Relaxed structures from a DFT study of these cases:
- interstitial Cl in Al3Hf (I4/mmm)
- off-center Cl on Hf's site in Al3Hf (I4/mmm)
- Cl on Al's site in Al3Hf (I4/mmm)

They can include metastable forms and reference structures, such as a clean host or a free molecule. Learned potentials proposed many of the starting structures, and made any amorphous part.

A periodic cell (Al192ClHf64), relaxed in r2SCAN:
257
Lattice="0 0 17.7043 0 15.692 8.8522 -15.692 0 8.8522" pbc="T T T"
Hf -5.897 1.954 4.436
Hf -1.962 1.954 4.38
Hf -1.962 5.895 4.438
Al -3.934 3.929 4.473
Al -7.854 1.959 6.64
Al -3.921 1.961 6.638
Al -0.002 1.961 6.638
Al -5.892 3.925 6.64
Al -1.962 3.923 6.635
Al -3.93 5.888 6.641
Al -1.962 7.845 6.643
Al -9.807 1.959 8.846
Al -5.888 1.962 8.842
Al -1.961 1.968 8.839
Hf -11.764 3.921 8.85
Hf -7.851 3.923 8.846
Hf -3.925 3.924 8.844
Al -5.89 5.884 8.846
Al -1.962 5.886 8.846
Hf -3.927 7.844 8.848
Al -1.962 9.799 8.838
Hf -3.918 0.002 8.856
Hf -0.005 0.002 8.856
Al -13.725 1.949 8.851
Al -5.898 9.794 8.862
Hf -3.94 11.749 8.862
Al -1.962 13.61 9.272
Al -5.904 0 11.049
Al -3.931 1.992 11.048
Al -5.903 3.939 11.046
Al -3.934 5.899 11.049
Al -1.962 0.013 11.059
Al -11.765 1.958 11.06
Al -7.861 1.966 11.051
Al -13.713 3.947 11.06
Al -9.814 3.925 11.059
Al -1.962 3.936 11.05
Al -11.765 5.888 11.059
Al -7.861 5.89 11.057
Al -9.814 7.846 11.061
Al -5.898 7.845 11.058
Al -1.962 7.85 11.054
Al -7.859 9.8 11.064
Al -3.94 9.792 11.068
Al -5.905 11.745 11.072
Al -1.962 11.685 11.12
Al -3.992 13.694 11.114
Al -15.508 1.943 11.153
Al -1.961 15.533 11.204
Al -3.961 0.04 13.106
Hf -5.934 1.984 13.234
Al -3.953 3.956 13.205
Hf -1.962 5.906 13.247
Hf -13.718 1.954 13.289
Hf -9.804 1.958 13.276
Hf -1.961 2.018 13.307
Al -15.681 3.929 13.325
Al -11.766 3.922 13.282
Al -7.866 3.94 13.26
Hf -13.721 5.889 13.279
Hf -9.816 5.889 13.275
Hf -5.907 5.905 13.265
Al -15.685 7.844 13.286
Al -11.768 7.847 13.278
Al -7.86 7.851 13.269
Al -3.933 7.852 13.27
Hf -13.729 9.802 13.274
Hf -9.811 9.807 13.277
Hf -5.896 9.801 13.282
Hf -1.962 9.8 13.285
Al -7.853 11.762 13.288
Al -3.935 11.753 13.318
Hf -9.81 13.724 13.28
Hf -5.896 13.717 13.29
Hf -1.962 13.705 13.296
Al -7.853 15.684 13.29
Al -3.936 15.675 13.357
Al -4.21 2.033 15.354
Al -1.962 4.174 15.396
Al -11.761 1.959 15.492
Al -7.845 1.96 15.491
Al -13.723 3.925 15.492
Al -9.808 3.923 15.488
Al -5.937 3.988 15.481
Al -15.685 5.888 15.493
Al -11.764 5.884 15.49
Al -7.866 5.9 15.491
Al -3.969 5.924 15.476
Al -13.724 7.844 15.493
Al -9.805 7.843 15.492
Al -1.962 7.847 15.492
Al -5.9 7.857 15.492
Al -15.684 9.801 15.488
Al -11.747 9.786 15.492
Al -7.853 9.808 15.494
Al -3.928 9.804 15.495
Al -13.657 11.691 15.494
Al -9.808 11.763 15.492
Al -5.89 11.762 15.498
Al -1.962 11.76 15.501
Al -11.769 13.721 15.496
Al -7.852 13.724 15.495
Al -3.927 13.722 15.504
Al -9.808 15.687 15.491
Al -5.892 15.685 15.5
Al -1.961 15.69 15.495
Al -1.962 1.848 16.291
Hf -3.839 0.01 17.666
Hf -0.084 0.01 17.666
Al -5.89 1.949 17.703
Al -13.727 1.962 17.694
Al -9.808 1.959 17.698
Hf -15.69 3.924 17.696
Hf -11.764 3.923 17.698
Hf -7.851 3.921 17.702
Hf -3.846 3.858 17.681
Hf -0.077 3.858 17.681
Al -13.725 5.884 17.699
Al -9.803 5.884 17.704
Al -5.865 5.863 17.706
Al -1.961 5.912 17.705
Hf -15.688 7.844 17.7
Hf -11.761 7.842 17.702
Hf -7.838 7.841 17.704
Hf -3.93 7.856 17.704
Al -13.717 9.794 17.715
Al -9.8 9.802 17.707
Al -5.886 9.81 17.708
Al -1.962 9.808 17.704
Hf -15.675 11.749 17.714
Hf -11.762 11.762 17.71
Hf -7.846 11.768 17.706
Hf -3.922 11.77 17.711
Hf -0.001 11.77 17.711
Al -13.736 13.737 17.745
Al -9.806 13.725 17.703
Al -5.884 13.73 17.705
Al -1.962 13.73 17.7
Hf -11.761 15.685 17.704
Hf -7.848 15.688 17.703
Al -1.961 1.955 18.723
Al -13.711 0 19.901
Al -15.684 1.992 19.901
Al -11.754 1.966 19.903
Al -7.85 1.958 19.912
Al -13.712 3.939 19.898
Al -9.801 3.925 19.911
Al -5.902 3.947 19.912
Al -15.681 5.899 19.901
Al -11.754 5.89 19.909
Al -7.85 5.888 19.911
Al -3.956 5.904 19.914
Al -13.717 7.845 19.91
Al -9.801 7.846 19.913
Al -1.961 7.843 19.915
Al -5.892 7.851 19.916
Al -15.675 9.792 19.921
Al -11.756 9.8 19.916
Al -7.845 9.808 19.916
Al -3.923 9.801 19.916
Al 0 9.801 19.916
Al -13.71 11.745 19.925
Al -9.803 11.761 19.916
Al -5.886 11.767 19.918
Al -1.961 11.76 19.922
Al -11.754 13.718 19.92
Al -7.849 13.726 19.918
Al -3.914 13.718 19.915
Al -0.009 13.718 19.915
Al -13.698 15.653 19.923
Al -9.807 15.687 19.917
Al -4.107 1.943 20.005
Al -1.961 4.108 20.01
Al -15.623 13.694 19.966
Al -15.654 0.04 21.958
Hf -13.681 1.984 22.086
Hf -9.811 1.958 22.128
Al -11.749 3.94 22.113
Al -7.849 3.922 22.135
Al -15.662 3.956 22.057
Hf -13.708 5.905 22.117
Hf -9.799 5.889 22.127
Hf -5.894 5.889 22.131
Al -7.847 7.847 22.13
Al -3.93 7.844 22.138
Al -15.682 7.852 22.122
Al -11.755 7.851 22.121
Hf -13.719 9.801 22.134
Hf -9.804 9.807 22.129
Hf -5.886 9.802 22.126
Hf -1.961 9.793 22.13
Al -11.762 11.762 22.14
Al -7.846 11.763 22.118
Al -3.907 11.766 22.088
Al -0.016 11.766 22.088
Hf -13.719 13.717 22.142
Hf -9.805 13.724 22.132
Hf -5.876 13.722 22.132
Al -11.762 15.684 22.142
Al -7.849 15.68 22.126
Al -15.68 11.753 22.17
Hf -1.961 13.763 22.193
Al -15.679 15.675 22.209
Al -15.405 2.033 24.206
Al -11.77 1.96 24.343
Al -9.807 3.923 24.34
Al -13.678 3.988 24.333
Al -15.646 5.924 24.328
Al -11.749 5.9 24.343
Al -7.851 5.884 24.343
Al -9.81 7.843 24.344
Al -5.891 7.844 24.345
Al -13.715 7.857 24.344
Al -15.687 9.804 24.347
Al -11.762 9.808 24.346
Al -7.868 9.786 24.344
Al -3.931 9.801 24.34
Al -5.958 11.691 24.346
Al -9.807 11.763 24.344
Al -11.763 13.724 24.347
Al -7.846 13.721 24.348
Al -9.807 15.687 24.343
Al -5.9 15.653 24.334
Al -1.961 11.722 24.366
Al -13.725 11.762 24.35
Al -4.096 13.549 24.351
Al -15.688 13.722 24.356
Al -13.723 15.685 24.353
Cl -1.961 15.07 24.563
Al -13.75 5.863 26.558
Al -9.812 5.884 26.556
Hf -11.777 7.841 26.556
Hf -7.854 7.842 26.554
Hf -15.685 7.856 26.556
Al -13.729 9.81 26.56
Al -9.815 9.802 26.559
Hf -11.769 11.768 26.558
Hf -7.853 11.762 26.562
Al -13.731 13.73 26.557
Al -9.809 13.725 26.555
Al -5.879 13.737 26.597
Hf -11.767 15.688 26.555
Hf -7.854 15.685 26.556
Al -15.659 5.904 28.766
Al -13.723 7.851 28.768
Al -11.77 9.808 28.768
Al -13.729 11.767 28.77
Al -9.812 11.761 28.768
Al -11.766 13.726 28.77
Al -7.861 13.718 28.773
Al -9.808 15.687 28.769
Al -5.917 15.653 28.775
Al -11.769 11.763 30.97
Hf -13.739 13.722 30.984
Al -11.766 15.68 30.978
Al -15.519 13.549 33.203
Al -13.715 15.653 33.186

A periodic cell (Al192ClHf64), relaxed in r2SCAN:
257
Lattice="0 0 17.7043 0 15.692 8.8522 -15.692 0 8.8522" pbc="T T T"
Hf -0.074 0 0.082
Cl -2.332 0 1.75
Al -0.127 0 3.149
Hf -1.893 1.913 4.436
Al -3.906 3.921 4.467
Al -3.938 0 4.606
Al -9.8 0 6.63
Al -5.897 0 6.648
Al -7.845 1.964 6.632
Al -5.897 3.935 6.637
Al -1.993 3.957 6.649
Al -3.933 5.9 6.639
Al 0.001 5.896 6.643
Al -1.966 7.849 6.64
Al -3.942 2.009 6.662
Al -2.143 0 6.781
Al -0.002 2.173 6.751
Hf -11.759 0 8.832
Hf -7.845 0 8.846
Al -9.804 1.965 8.84
Hf -7.848 3.927 8.847
Hf -3.943 0 8.878
Al -5.893 1.97 8.864
Al -1.973 1.976 8.923
Hf -3.934 3.935 8.859
Hf 0 3.945 8.877
Al -5.89 5.889 8.853
Al -1.968 5.895 8.861
Hf -3.929 7.85 8.851
Hf -0.002 7.853 8.853
Al -1.973 9.81 8.862
Al -13.534 0 10.985
Al -15.608 2.252 10.995
Al -9.808 0 11.059
Al -5.898 0 11.062
Al -1.961 0 11.067
Al -11.746 1.995 11.054
Al -7.853 1.965 11.057
Al -3.932 1.971 11.069
Al 0.002 1.963 11.067
Al -9.802 3.934 11.06
Al -5.894 3.932 11.06
Al -1.968 3.934 11.072
Al -13.662 3.976 11.066
Al -11.751 5.904 11.063
Al -7.85 5.89 11.062
Al -3.93 5.894 11.063
Al 0 5.897 11.068
Al -9.807 7.846 11.064
Al -5.891 7.847 11.062
Al -1.966 7.85 11.064
Al -7.859 9.793 11.064
Al -3.932 9.808 11.068
Al 0.001 9.815 11.07
Al -5.936 11.72 11.062
Al -2 11.768 11.058
Al -4.039 13.601 11.057
Al -3.938 0 13.234
Al -11.741 0 13.274
Al -7.856 0 13.265
Hf -13.785 1.887 13.287
Hf -9.805 1.971 13.273
Hf -5.899 1.967 13.264
Hf -1.964 1.961 13.28
Al -15.679 3.948 13.305
Al -11.789 3.908 13.284
Al -7.851 3.932 13.269
Al -3.933 3.929 13.252
Hf -13.721 5.902 13.282
Hf -9.816 5.882 13.275
Hf -5.893 5.892 13.271
Hf -1.966 5.89 13.273
Al -7.853 7.846 13.276
Al -3.929 7.846 13.274
Al 0 7.844 13.275
Al -11.763 7.851 13.278
Hf -13.727 9.804 13.275
Hf -9.806 9.811 13.276
Hf -5.89 9.803 13.279
Hf -1.964 9.799 13.279
Al -7.845 11.768 13.278
Al -3.906 11.771 13.319
Hf -9.803 13.732 13.275
Hf -5.872 13.727 13.266
Hf -1.893 13.779 13.289
Al -15.676 0 14.404
Al -1.979 0 15.436
Al -3.991 1.978 15.433
Al -1.97 3.983 15.441
Al -9.809 0 15.486
Al -5.933 0 15.456
Al -11.741 2.003 15.499
Al -7.862 1.971 15.482
Al -9.803 3.939 15.488
Al -5.905 3.94 15.478
Al -13.694 3.953 15.499
Al -11.76 5.899 15.49
Al -7.852 5.894 15.485
Al -3.939 5.896 15.485
Al -13.726 7.847 15.491
Al -5.895 7.847 15.486
Al -1.966 7.843 15.492
Al -9.807 7.851 15.486
Al -15.685 9.795 15.483
Al -11.763 9.804 15.487
Al -7.85 9.805 15.486
Al -3.933 9.792 15.491
Al 0.001 9.796 15.495
Al -1.993 11.735 15.501
Al -13.721 11.756 15.481
Al -9.804 11.768 15.486
Al -5.897 11.757 15.489
Al -11.764 13.727 15.482
Al -7.845 13.728 15.485
Al -3.942 13.683 15.515
Al -13.507 0 15.61
Al -0.002 13.519 15.603
Al -1.98 2.041 17.31
Hf -3.965 0 17.63
Hf -15.687 0 17.663
Hf -11.748 0 17.729
Hf -7.858 0 17.692
Al -9.805 1.971 17.713
Al -5.908 1.969 17.67
Hf -11.758 3.939 17.712
Hf -7.856 3.934 17.696
Hf -3.944 3.923 17.692
Al -13.726 5.895 17.712
Al -9.807 5.894 17.706
Al -5.894 5.89 17.694
Al -1.973 5.882 17.715
Hf -11.765 7.848 17.702
Hf -7.848 7.847 17.7
Hf -3.929 7.842 17.703
Hf -0.002 7.839 17.705
Al -13.722 9.802 17.692
Al -9.805 9.806 17.692
Al -5.89 9.803 17.705
Al -1.968 9.797 17.713
Hf -15.689 11.749 17.674
Hf 0 11.747 17.729
Hf -11.762 11.763 17.693
Hf -7.848 11.765 17.699
Hf -3.934 11.757 17.711
Al -13.734 13.73 17.65
Al -9.804 13.727 17.692
Al -5.893 13.722 17.716
Al -13.714 1.977 17.761
Al -1.973 13.716 17.776
Al -15.608 13.44 19.847
Al -13.728 0 19.918
Al -9.802 0 19.92
Al -5.906 0 19.9
Al -11.762 1.969 19.925
Al -7.846 1.964 19.907
Al -4.039 2.091 19.91
Al -13.724 3.933 19.923
Al -9.805 3.928 19.919
Al -2 3.924 19.91
Al -5.936 3.972 19.914
Al -11.766 5.89 19.919
Al -7.859 5.899 19.916
Al -3.932 5.884 19.921
Al 0.001 5.877 19.922
Al -13.729 7.848 19.915
Al -9.807 7.846 19.916
Al -5.891 7.845 19.914
Al -1.966 7.842 19.916
Al -11.751 9.788 19.915
Al -7.85 9.802 19.914
Al -3.93 9.798 19.915
Al 0 9.795 19.92
Al -13.662 11.716 19.919
Al -9.802 11.758 19.912
Al -5.894 11.76 19.912
Al -1.968 11.758 19.924
Al -11.746 13.697 19.906
Al -7.853 13.727 19.91
Al -3.932 13.721 19.921
Al 0.002 13.729 19.92
Al -15.687 0 22.1
Al -11.766 0 22.127
Al -7.837 0 22.118
Hf -13.731 1.961 22.127
Hf -9.803 1.96 22.127
Hf -5.872 1.965 22.119
Al -15.69 3.929 22.106
Al -11.768 3.923 22.128
Al -7.845 3.924 22.13
Hf -13.727 5.888 22.127
Hf -9.806 5.881 22.128
Hf -5.89 5.889 22.131
Hf -1.964 5.893 22.131
Al -11.763 7.841 22.13
Al -7.853 7.846 22.128
Al -3.929 7.846 22.126
Al 0 7.848 22.127
Hf -13.721 9.79 22.134
Hf -9.816 9.81 22.127
Hf -5.893 9.8 22.123
Hf -1.966 9.802 22.125
Al -11.789 11.784 22.136
Al -7.851 11.76 22.121
Al -3.933 11.763 22.104
Hf -9.805 13.721 22.125
Hf -5.899 13.725 22.116
Hf -1.964 13.731 22.132
Hf -13.785 13.805 22.139
Al -15.679 11.744 22.158
Al -13.731 0 24.342
Al -15.651 1.967 24.306
Al -11.764 1.965 24.334
Al -13.721 3.936 24.333
Al -9.804 3.924 24.338
Al -15.685 5.897 24.335
Al -11.763 5.888 24.339
Al -7.85 5.887 24.339
Al -13.726 7.845 24.343
Al -9.807 7.841 24.338
Al -5.895 7.845 24.338
Al -11.76 9.793 24.343
Al -7.852 9.798 24.337
Al -3.939 9.796 24.337
Al -1.97 11.709 24.293
Al -9.803 11.753 24.34
Al -5.905 11.752 24.33
Al -7.862 13.721 24.334
Al -3.991 13.714 24.285
Al -13.694 11.739 24.351
Al -11.741 13.689 24.351
Al -1.98 13.651 26.162
Al -13.734 1.962 26.503
Hf -15.689 3.943 26.526
Hf -11.762 3.929 26.546
Al -13.722 5.89 26.545
Al -9.805 5.886 26.544
Al -5.894 9.802 26.546
Hf -7.856 11.758 26.548
Hf -3.944 11.769 26.545
Al -5.908 13.723 26.523
Hf -11.765 7.844 26.555
Hf -7.848 7.845 26.553
Al -13.726 9.797 26.564
Al -9.807 9.798 26.558
Hf -11.758 11.753 26.564
Al -13.714 13.715 26.613
Al -9.805 13.721 26.565
Al -13.729 7.844 28.767
Al -11.766 9.802 28.771
Al -13.724 11.759 28.775
Al -9.805 11.764 28.772
Al -11.762 13.723 28.777
Al -7.846 13.728 28.759
Al -15.69 11.763 30.959
Al -11.768 11.769 30.98
Hf -13.731 13.731 30.979
Al -15.651 13.725 33.159

A periodic cell (Al192ClHf63), relaxed in r2SCAN:
256
Lattice="0 0 17.7043 0 15.692 8.8522 -15.692 0 8.8522" pbc="T T T"
Cl 0 0 1.076
Al -2.163 0 2.296
Al 0 2.163 2.296
Hf -1.963 1.963 4.412
Al -3.927 3.927 4.431
Al -3.944 0 4.519
Al 0 0 4.451
Al 0 3.944 4.519
Al -9.802 0 6.633
Al -5.896 0 6.646
Al -1.957 0 6.643
Al -7.844 1.965 6.638
Al -3.923 1.964 6.642
Al 0 1.957 6.643
Al -5.886 3.924 6.637
Al -1.964 3.923 6.642
Al -3.924 5.886 6.637
Al 0 5.896 6.646
Al -1.965 7.844 6.638
Al 0 9.802 6.633
Hf -11.737 0 8.847
Al -9.803 1.97 8.848
Hf -7.842 3.925 8.85
Al -5.883 5.883 8.849
Hf -3.925 7.842 8.85
Al -1.97 9.803 8.848
Hf 0 11.737 8.847
Hf -7.848 0 8.852
Hf -3.922 0 8.854
Hf 0 0 8.86
Al -5.884 1.961 8.859
Al -1.959 1.959 8.867
Hf -3.919 3.919 8.851
Hf 0 3.922 8.854
Al -1.961 5.884 8.859
Hf 0 7.848 8.852
Al -11.747 2.003 11.043
Al -13.689 3.945 11.043
Al -2.003 11.747 11.043
Al -3.945 13.689 11.043
Al -13.529 0 11.148
Al -9.823 0 11.073
Al -5.886 0 11.066
Al -1.959 0 11.08
Al -7.848 1.961 11.063
Al -3.922 1.955 11.071
Al 0 1.959 11.08
Al -9.792 3.936 11.062
Al -5.884 3.924 11.064
Al -1.955 3.922 11.071
Al -11.756 5.9 11.062
Al -7.843 5.887 11.062
Al -3.924 5.884 11.064
Al 0 5.886 11.066
Al -9.805 7.849 11.062
Al -5.887 7.843 11.062
Al -1.961 7.848 11.063
Al -7.849 9.805 11.062
Al -3.936 9.792 11.062
Al 0 9.823 11.073
Al -5.9 11.756 11.062
Al 0 13.529 11.148
Al -7.848 0 13.275
Al -3.928 0 13.296
Hf -13.729 1.963 13.264
Hf -9.801 1.968 13.28
Hf -5.891 1.964 13.274
Hf -1.957 1.957 13.298
Al -11.765 3.927 13.283
Al -7.845 3.927 13.277
Al -3.922 3.922 13.268
Al 0 3.928 13.296
Hf -13.724 5.891 13.28
Hf -9.805 5.887 13.276
Hf -5.886 5.886 13.275
Hf -1.964 5.891 13.274
Al -11.765 7.847 13.277
Al -7.846 7.846 13.274
Al -3.927 7.845 13.277
Al 0 7.848 13.275
Hf -13.728 9.801 13.274
Hf -9.806 9.806 13.275
Hf -5.887 9.805 13.276
Hf -1.968 9.801 13.28
Al -7.847 11.765 13.277
Al -3.927 11.765 13.283
Hf -9.801 13.728 13.274
Hf -5.891 13.724 13.28
Hf -1.963 13.729 13.264
Al -11.748 0 13.372
Al 0 0 13.375
Al 0 11.748 13.372
Al -13.735 0 15.495
Al -9.796 0 15.498
Al -5.89 0 15.486
Al -2.013 0 15.505
Al -11.769 1.964 15.494
Al -7.848 1.965 15.49
Al -3.944 1.977 15.49
Al 0 2.013 15.505
Al -13.728 3.923 15.494
Al -9.806 3.924 15.489
Al -5.893 3.93 15.488
Al -1.977 3.944 15.49
Al -11.768 5.886 15.489
Al -7.848 5.887 15.489
Al -3.93 5.893 15.488
Al 0 5.89 15.486
Al -13.727 7.844 15.49
Al -9.805 7.844 15.489
Al -5.887 7.848 15.489
Al -1.965 7.848 15.49
Al -11.762 9.799 15.488
Al -7.844 9.805 15.489
Al -3.924 9.806 15.489
Al 0 9.796 15.498
Al -13.715 11.748 15.49
Al -9.799 11.762 15.488
Al -5.886 11.768 15.489
Al -1.964 11.769 15.494
Al -11.748 13.715 15.49
Al -7.844 13.727 15.49
Al -3.923 13.728 15.494
Al 0 13.735 15.495
Al -1.919 1.919 17.601
Al -13.773 13.773 17.601
Hf -11.77 0 17.706
Hf -7.844 0 17.704
Hf -3.955 0 17.699
Al -13.733 1.959 17.719
Al -9.808 1.961 17.711
Al -5.889 1.97 17.701
Hf -11.773 3.919 17.704
Hf -7.85 3.925 17.702
Hf -3.931 3.931 17.696
Hf 0 3.955 17.699
Al -13.731 5.884 17.711
Al -9.809 5.883 17.702
Al -5.889 5.889 17.697
Al -1.97 5.889 17.701
Hf -11.767 7.842 17.702
Hf -7.846 7.846 17.702
Hf -3.925 7.85 17.702
Hf 0 7.844 17.704
Al -13.722 9.803 17.701
Al -9.803 9.803 17.697
Al -5.883 9.809 17.702
Al -1.961 9.808 17.711
Hf -11.761 11.761 17.696
Hf -7.842 11.767 17.702
Hf -3.919 11.773 17.704
Hf 0 11.77 17.706
Al -9.803 13.722 17.701
Al -5.884 13.731 17.711
Al -1.959 13.733 17.719
Al -13.733 0 19.932
Al -9.806 0 19.918
Al -5.869 0 19.925
Al -11.77 1.955 19.923
Al -7.844 1.961 19.915
Al -3.945 2.003 19.895
Al -13.737 3.922 19.923
Al -9.808 3.924 19.916
Al -5.9 3.936 19.914
Al -2.003 3.945 19.895
Al -11.768 5.884 19.916
Al -7.849 5.887 19.914
Al -3.936 5.9 19.914
Al 0 5.869 19.925
Al -13.731 7.848 19.915
Al -9.805 7.843 19.914
Al -5.887 7.849 19.914
Al -1.961 7.844 19.915
Al -11.756 9.792 19.914
Al -7.843 9.805 19.914
Al -3.924 9.808 19.916
Al 0 9.806 19.918
Al -13.689 11.747 19.895
Al -9.792 11.756 19.914
Al -5.884 11.768 19.916
Al -1.955 11.77 19.923
Al -11.747 13.689 19.895
Al -7.848 13.731 19.915
Al -3.922 13.737 19.923
Al 0 13.733 19.932
Al -11.764 0 22.148
Al -7.844 0 22.127
Hf -9.801 1.964 22.126
Hf -5.891 1.968 22.132
Al -11.77 3.922 22.12
Al -7.847 3.927 22.129
Hf -13.728 5.891 22.126
Hf -9.806 5.886 22.127
Hf -5.887 5.887 22.129
Hf -1.968 5.891 22.132
Al -11.765 7.845 22.129
Al -7.846 7.846 22.126
Al -3.927 7.847 22.129
Al 0 7.844 22.127
Hf -13.724 9.801 22.132
Hf -9.805 9.805 22.129
Hf -5.886 9.806 22.127
Hf -1.964 9.801 22.126
Al -11.765 11.765 22.135
Al -7.845 11.765 22.129
Al -3.922 11.77 22.12
Al 0 11.764 22.148
Hf -13.729 13.729 22.117
Hf -9.801 13.724 22.132
Hf -5.891 13.728 22.126
Hf -13.735 1.957 22.15
Hf -1.957 13.735 22.15
Al -11.748 1.977 24.342
Al -13.715 3.944 24.342
Al -9.799 3.93 24.34
Al -11.762 5.893 24.34
Al -7.844 5.887 24.341
Al -13.727 7.848 24.342
Al -9.805 7.848 24.341
Al -5.887 7.844 24.341
Al -11.768 9.806 24.341
Al -7.848 9.805 24.341
Al -3.93 9.799 24.34
Al -1.977 11.748 24.342
Al -13.728 11.769 24.346
Al -9.806 11.768 24.341
Al -5.893 11.762 24.34
Al -11.769 13.728 24.346
Al -7.848 13.727 24.342
Al -3.944 13.715 24.342
Al -13.679 0 24.358
Al 0 13.679 24.358
Al -13.773 1.919 26.453
Hf -11.761 3.931 26.548
Al -9.803 5.889 26.549
Al -5.889 9.803 26.549
Hf -3.931 11.761 26.548
Al -1.919 13.773 26.453
Al -13.722 5.889 26.553
Hf -11.767 7.85 26.554
Hf -7.846 7.846 26.554
Al -13.731 9.808 26.563
Al -9.809 9.809 26.554
Hf -11.773 11.773 26.556
Hf -7.85 11.767 26.554
Al -13.733 13.733 26.571
Al -9.808 13.731 26.563
Al -5.889 13.722 26.553
Al -13.731 7.844 28.767
Al -11.768 9.808 28.769
Al -13.737 11.77 28.775
Al -9.808 11.768 28.769
Al -11.77 13.737 28.775
Al -7.844 13.731 28.767
Al -11.77 11.77 30.972
Hf -13.735 13.735 31.003
